Relaxed structures from a DFT study of the aqueous equilibrium [Co(H2O)6]³⁺ + C2H7NO ⇌ [Co(C2H7NO)(H2O)4]³⁺ + 2 H2O; ligand, in any protonation state: ethanolamine

They can include metastable forms and fragments. Learned potentials proposed many of the starting structures.

A dissolved species (2 C, 1 Co, 17 H, 1 N and 6 O atoms, charge +3, singlet), relaxed in B3LYP-D4 in a continuum of water:
27
pbc="F F F"
Co -0.096 0.033 -1.01
N -1.023 0.571 0.611
C -0.315 0.879 1.884
C 0.156 -0.352 2.631
O 1.11 -1.08 1.833
H -1.735 -0.153 0.781
H -1.55 1.406 0.329
H -1.029 1.408 2.534
H 0.512 1.567 1.667
H 0.628 -0.028 3.569
H -0.695 -1.012 2.866
O -0.199 1.846 -1.656
O 1.676 0.273 -0.335
O -0.115 -1.778 -0.392
O -1.786 -0.295 -1.873
O 0.752 -0.448 -2.715
H 1.618 -1.698 2.384
H 0.222 1.928 -2.532
H 0.202 2.54 -1.099
H 1.786 -0.179 0.546
H 1.948 1.201 -0.215
H 0.342 -2.387 -1
H 0.361 -1.831 0.484
H -2.361 0.487 -1.967
H -2.33 -1 -1.474
H 0.264 -1.113 -3.235
H 1.661 -0.785 -2.616

A dissolved species (2 C, 1 Co, 15 H, 1 N and 5 O atoms, charge +3, singlet), relaxed in B3LYP-D4 in a continuum of water:
24
pbc="F F F"
Co -0.117 0.624 0.1
N 0.119 -0.562 -1.395
C 0.83 -1.789 -0.947
C 0.302 -2.142 0.422
O 0.367 -0.885 1.17
H -0.816 -0.786 -1.756
H 0.633 -0.092 -2.15
H 1.903 -1.562 -0.907
H 0.66 -2.607 -1.661
H -0.744 -2.479 0.393
H 0.93 -2.88 0.938
O -0.359 1.793 1.652
O -0.475 2.117 -1.055
O 1.726 1.164 0.086
O -1.983 0.166 0.145
H -2.571 0.941 0.222
H 2.042 1.536 -0.759
H 0.453 1.911 2.177
H -1.231 2.013 -1.663
H 2.363 0.473 0.346
H -0.094 -0.95 2.028
H -1.05 1.507 2.277
H -0.655 2.924 -0.537
H -2.23 -0.434 0.875

A dissolved species (2 C, 1 Co, 17 H, 1 N and 6 O atoms, charge +3, singlet), relaxed in B3LYP-D4 in a continuum of water:
27
pbc="F F F"
Co 0.247 0.522 -1.022
N -1.24 -0.218 2.327
C -0.821 -1.607 2.002
C 0.445 -1.652 1.174
O 0.251 -1.232 -0.199
H -1.301 0.369 1.436
H -0.568 0.24 2.956
H -1.65 -2.094 1.47
H -0.646 -2.146 2.944
H 1.236 -1.014 1.587
H 0.81 -2.687 1.134
O 0.322 2.169 -2.003
O -1.213 1.053 -0.038
O -0.961 -0.232 -2.312
O 1.458 1.289 0.249
O 1.754 -0.121 -2.126
H -0.406 -1.796 -0.647
H 0.749 2.883 -1.493
H -0.556 2.508 -2.26
H -2.154 -0.206 2.796
H -1.215 2.022 0.037
H -1.847 0.167 -2.228
H -0.683 -0.115 -3.239
H 2.274 0.774 0.385
H 1.059 1.415 1.13
H 2.412 0.56 -2.35
H 2.246 -0.85 -1.709

A dissolved species (2 C, 1 Co, 17 H, 1 N and 6 O atoms, charge +3, singlet), relaxed in B3LYP-D4 in a continuum of water:
27
pbc="F F F"
Co 0.043 -0.97 -0.191
N 0.037 0.23 1.341
C 0.563 1.62 1.277
C -0.371 2.594 0.591
O -0.572 2.2 -0.781
H -0.932 0.244 1.686
H 0.572 -0.282 2.052
H 1.552 1.598 0.801
H 0.7 1.964 2.314
H -1.347 2.625 1.103
H 0.083 3.595 0.626
O 1.705 -1.788 0.34
O -1.627 -0.211 -0.738
O -0.896 -2.224 0.937
O -0.013 -2.299 -1.638
O 1.075 0.23 -1.268
H -0.914 2.942 -1.306
H 1.713 -2.229 1.21
H 2.468 -1.181 0.328
H -2.009 -0.598 -1.546
H -1.503 0.765 -0.909
H -1.844 -2.012 1.033
H -0.866 -3.127 0.568
H 0.859 -2.706 -1.795
H -0.321 -1.98 -2.506
H 0.615 1.108 -1.361
H 1.228 -0.112 -2.167

A dissolved species (2 C, 1 Co, 17 H, 1 N and 6 O atoms, charge +3, singlet), relaxed in B3LYP-D4 in a continuum of water:
27
pbc="F F F"
Co 0.043 -0.847 -0.476
N -0.152 -0.203 1.347
C 0.431 1.083 1.815
C -0.32 2.307 1.335
O -0.249 2.398 -0.103
H -1.158 -0.213 1.56
H 0.261 -0.962 1.9
H 0.388 1.077 2.915
H 1.489 1.115 1.524
H 0.143 3.197 1.784
H -1.378 2.261 1.64
O 1.51 -1.95 0.122
O -1.377 0.256 -1.123
O -1.142 -2.297 -0.009
O 0.164 -1.639 -2.267
O 1.332 0.494 -0.931
H -0.421 3.306 -0.401
H 1.418 -2.893 -0.11
H 2.374 -1.663 -0.225
H -2.265 0.023 -0.797
H -1.206 1.203 -0.856
H -1.274 -2.883 -0.779
H -2.036 -2.066 0.304
H -0.194 -1.064 -2.967
H 1.061 -1.892 -2.549
H 0.963 1.409 -0.783
H 1.593 0.446 -1.869

A dissolved species (2 C, 1 Co, 15 H, 1 N and 5 O atoms, charge +3, singlet), relaxed in B3LYP-D4 in a continuum of water:
24
pbc="F F F"
Co 0.053 -0.112 -0.552
N -0.83 1.165 0.581
C -0.945 0.606 1.953
C 0.343 -0.122 2.251
O 0.555 -0.975 1.08
H -0.269 2.026 0.577
H -1.753 1.395 0.197
H -1.12 1.414 2.677
H -1.799 -0.083 1.968
H 0.267 -0.767 3.136
H 1.197 0.563 2.345
O -0.599 0.756 -2.139
O -1.554 -1.168 -0.54
O 1.626 0.99 -0.544
O 1.011 -1.483 -1.569
H 1.603 -1.14 -2.264
H 1.967 1.188 -1.436
H -1.923 -1.337 -1.428
H -0.357 1.697 -2.235
H 2.376 0.614 -0.045
H -0.306 0.321 -2.961
H 1.449 -1.367 1.074
H 0.435 -2.138 -2.005
H -1.429 -2.04 -0.121

A dissolved species (2 C, 1 Co, 17 H, 1 N and 6 O atoms, charge +3, quintet), relaxed in B3LYP-D4 in a continuum of water:
27
pbc="F F F"
Co -0.139 -1 -0.285
N 0.787 2.512 0.706
C -0.088 2.808 -0.466
C -1.204 1.783 -0.624
O -0.707 0.523 -0.974
H 0.251 2.49 1.584
H 1.265 1.594 0.604
H 0.552 2.836 -1.357
H -0.534 3.799 -0.309
H -1.871 2.135 -1.429
H -1.79 1.701 0.309
O 1.781 -0.201 0.183
O 0.618 -1.847 -2.004
O 0.464 -2.765 0.684
O -1.931 -2.052 -0.644
O -0.777 -0.445 1.633
H 1.515 3.231 0.81
H 2.239 -0.656 0.912
H 2.406 -0.205 -0.563
H 1.567 -2.059 -2.017
H 0.156 -2.642 -2.321
H 0.663 -2.696 1.633
H 1.22 -3.226 0.283
H -2.715 -1.479 -0.691
H -2.136 -2.723 0.029
H -1.5 -0.987 1.991
H -0.092 -0.427 2.323

A dissolved species (2 C, 1 Co, 17 H, 1 N and 6 O atoms, charge +3, quintet), relaxed in B3LYP-D4 in a continuum of water:
27
pbc="F F F"
Co -0.11 0.616 0.78
N -0.223 -1.532 -2.391
C 0.623 -2.227 -1.377
C -0.085 -2.344 -0.037
O -0.356 -1.118 0.566
H 0.258 -1.482 -3.299
H -0.439 -0.558 -2.097
H 0.845 -3.234 -1.754
H 1.557 -1.66 -1.286
H 0.554 -2.934 0.646
H -1.04 -2.893 -0.138
O 0.249 2.669 1.076
O 1.9 0.575 0.167
O 0.574 0.428 2.767
O -0.673 1.106 -1.212
O -2.039 1.06 1.42
H 2.54 0.736 0.881
H 1.045 3.037 0.657
H 0.08 -0.216 3.303
H -1.597 1.396 -1.31
H -2.103 1.346 2.347
H -1.116 -2.021 -2.546
H 0.553 1.259 3.27
H -0.135 1.811 -1.613
H 2.14 1.191 -0.546
H -0.483 3.259 0.825
H -2.518 1.73 0.902

A dissolved species (2 C, 1 Co, 17 H, 1 N and 6 O atoms, charge +3, quintet), relaxed in B3LYP-D4 in a continuum of water:
27
pbc="F F F"
Co -0.792 -0.381 0.573
N 1.883 0.808 -1.919
C 2.4 1.067 -0.543
C 2.278 -0.158 0.347
O 0.966 -0.528 0.623
H 0.876 0.544 -1.901
H 1.973 1.645 -2.51
H 3.458 1.347 -0.628
H 1.834 1.912 -0.132
H 2.791 -1.032 -0.099
H 2.787 0.05 1.307
O -0.878 0.011 -1.519
O -2.883 -0.277 0.554
O -0.824 1.695 0.914
O -1.163 -2.423 0.211
O -1.016 -0.637 2.658
H -0.488 -1.368 3.022
H -3.317 -0.575 -0.264
H -1.661 -2.605 -0.605
H -0.929 1.935 1.85
H -1.093 -0.771 -2.056
H -3.277 0.586 0.767
H -0.353 -2.956 0.142
H -1.528 0.69 -1.773
H -1.512 2.19 0.437
H 2.399 0.049 -2.384
H -1.931 -0.819 2.932

A dissolved species with 12 outer waters (2 C, 1 Co, 39 H, 1 N and 17 O atoms, charge +3, singlet), relaxed in B3LYP-D4 in a continuum of water:
60
pbc="F F F"
Co 0.633 -0.484 -0.546
N 0.959 -1.189 -2.316
C 1.824 -2.392 -2.208
C 1.404 -3.136 -0.961
O 1.392 -2.138 0.084
H 0.063 -1.412 -2.772
H 1.409 -0.461 -2.877
H 2.865 -2.056 -2.121
H 1.724 -3.021 -3.104
H 0.398 -3.57 -1.066
H 2.12 -3.925 -0.693
O 0.37 0.076 1.289
O -0.054 1.121 -1.325
O 2.397 0.283 -0.591
O -1.1 -1.3 -0.493
H -1.527 -1.403 -1.39
H 2.443 1.205 -0.223
H 1.108 -0.08 1.927
H -0.989 1.089 -1.673
H 3.054 -0.238 -0.033
H 0.968 -2.487 0.933
H -0.136 0.895 1.531
H 0.024 1.976 -0.802
H -1.739 -0.788 0.091
O -0.35 5.626 -1.56
H -1.198 6.046 -1.344
H -0.411 5.428 -2.509
O 4.145 -0.868 1.014
H 4.405 -1.771 0.775
H 3.559 -0.967 1.802
O -4.543 0.904 -0.68
H -5.202 0.256 -0.976
H -4.049 0.458 0.047
O 0.147 3.41 -0.043
H 1.107 3.393 0.169
H -0.028 4.212 -0.595
O -2.761 -0.074 1.151
H -2.653 -0.718 1.887
H -2.315 0.75 1.449
O 2.754 2.754 0.474
H 3.491 3.223 0.05
H 2.995 2.697 1.413
O 2.227 -0.897 2.976
H 1.679 -1.715 2.996
H 2.355 -0.628 3.898
O 0.449 -2.922 2.383
H -0.474 -2.645 2.609
H 0.515 -3.864 2.605
O -1.225 2.136 1.853
H -1.187 2.536 2.734
H -0.817 2.784 1.224
O -2.086 -2.021 3.03
H -2.046 -1.664 3.933
H -2.732 -2.745 3.083
O -1.955 -1.417 -2.999
H -2.282 -0.484 -3.007
H -2.703 -1.976 -3.257
O -2.496 1.162 -2.418
H -3.287 1.122 -1.814
H -2.64 1.914 -3.012

A dissolved species with 12 outer waters (2 C, 1 Co, 41 H, 1 N and 18 O atoms, charge +3, singlet), relaxed in B3LYP-D4 in a continuum of water:
63
pbc="F F F"
Co -0.898 0.635 0.471
N -1.956 1.16 2.027
C -1.366 1.492 3.348
C -0.932 0.271 4.134
O 0.098 -0.435 3.433
H -2.67 0.431 2.14
H -2.455 1.982 1.677
H -2.133 2.017 3.938
H -0.53 2.187 3.192
H -0.559 0.605 5.114
H -1.793 -0.4 4.299
O -0.972 2.476 -0.116
O 0.82 0.886 1.293
O -0.921 -1.185 1.081
O -2.581 0.393 -0.419
O 0.071 0.176 -1.149
H 0.583 -1.051 4.047
H -1.17 2.503 -1.083
H -0.125 2.97 0.07
H 0.83 0.507 2.21
H 1.116 1.837 1.302
H -0.36 -1.821 0.528
H -0.532 -1.188 1.995
H -2.557 0.875 -1.295
H -2.842 -0.551 -0.603
H -0.391 -0.533 -1.681
H 0.976 -0.202 -0.946
O 3.019 -0.208 -3.447
H 3.915 0.079 -3.679
H 2.482 0.617 -3.407
O 3.055 3.396 -1.306
H 2.489 2.883 -1.933
H 3.839 2.845 -1.159
O -1.049 0.191 -4.363
H -0.946 -0.611 -3.809
H -0.142 0.455 -4.583
O -0.977 -1.905 -2.475
H -1.878 -2.025 -2.104
H -0.408 -2.46 -1.894
O -2.091 1.914 -2.535
H -1.705 1.346 -3.254
H -2.78 2.454 -2.948
O 0.522 -2.839 -0.359
H 0.726 -3.727 0.023
H 1.373 -2.374 -0.511
O -3.368 -2.08 -1.054
H -3.357 -2.756 -0.357
H -4.255 -2.125 -1.446
O 1.382 -2.059 5.125
H 2.348 -1.969 5.082
H 1.216 -3 4.957
O 1.345 3.405 0.734
H 2.053 3.464 0.031
H 1.425 4.188 1.299
O 2.464 -0.962 -0.91
H 2.807 -0.737 -1.815
H 3.092 -0.584 -0.276
O 1.362 1.948 -2.908
H 0.807 2.435 -3.536
H 0.742 1.459 -2.325
O 0.935 -5.322 0.714
H 1.162 -5.994 0.052
H 1.648 -5.378 1.371
